Relaxed surfaces of ScSeS (P-1)

Miller indices refer to the conventional cell with roughly a = 3.9 Å, b = 5.2 Å, c = 7.0 Å, alpha = 70.3°, beta = 77.6°, gamma = 87.7°. A slab's termination, or an adsorbate's site, needn't be the most stable one. Unless it was free, the lattice is the bulk crystal's, which may come from another functional.

A (011) slab (6 S, 6 Sc and 6 Se atoms), relaxed in r2SCAN:
18
Lattice="3.8922 0 0 -1.3234 7.0239 0 0 0 27.1089" pbc="T T F"
S 3.249 2.94 7.453
Se 0.95 6.145 7.702
Sc 1.301 1.692 8.374
Sc -0.635 4.671 9.422
Se 3.189 0.057 9.708
S 1.297 3.269 10.292
S -0.43 5.184 12.143
Se 2.688 1.155 12.619
Sc 1.546 3.737 12.912
Sc -0.508 6.792 14.196
Se -0.326 2.351 14.49
S 1.469 5.345 14.966
S 1.065 0.237 16.817
Se 3.066 3.449 17.401
Sc 1.674 5.859 17.687
Sc 1.061 1.814 18.734
Se 0.089 4.385 19.406
S 3.006 0.566 19.656

A (010) slab (6 S, 6 Sc and 6 Se atoms), relaxed in r2SCAN:
18
Lattice="3.8922 0 0 -1.5312 6.811 0 0 0 27.3517" pbc="T T F"
S -0.228 5.272 7.478
Se 0.859 2.022 7.573
Sc 1.715 6.589 8.265
Sc -0.179 3.665 9.537
Se 1.715 1.539 9.75
S 1.754 5.136 10.28
S -0.246 3.298 12.277
Se 1.151 0.12 12.589
Sc 1.682 4.819 12.911
Sc -0.022 1.846 14.441
Se 0.509 6.545 14.763
S 1.907 3.366 15.075
S -0.094 1.528 17.072
Se -0.054 5.126 17.602
Sc 1.839 2.999 17.815
Sc 3.838 0.075 19.087
Se 0.802 4.643 19.778
S 1.888 1.393 19.873
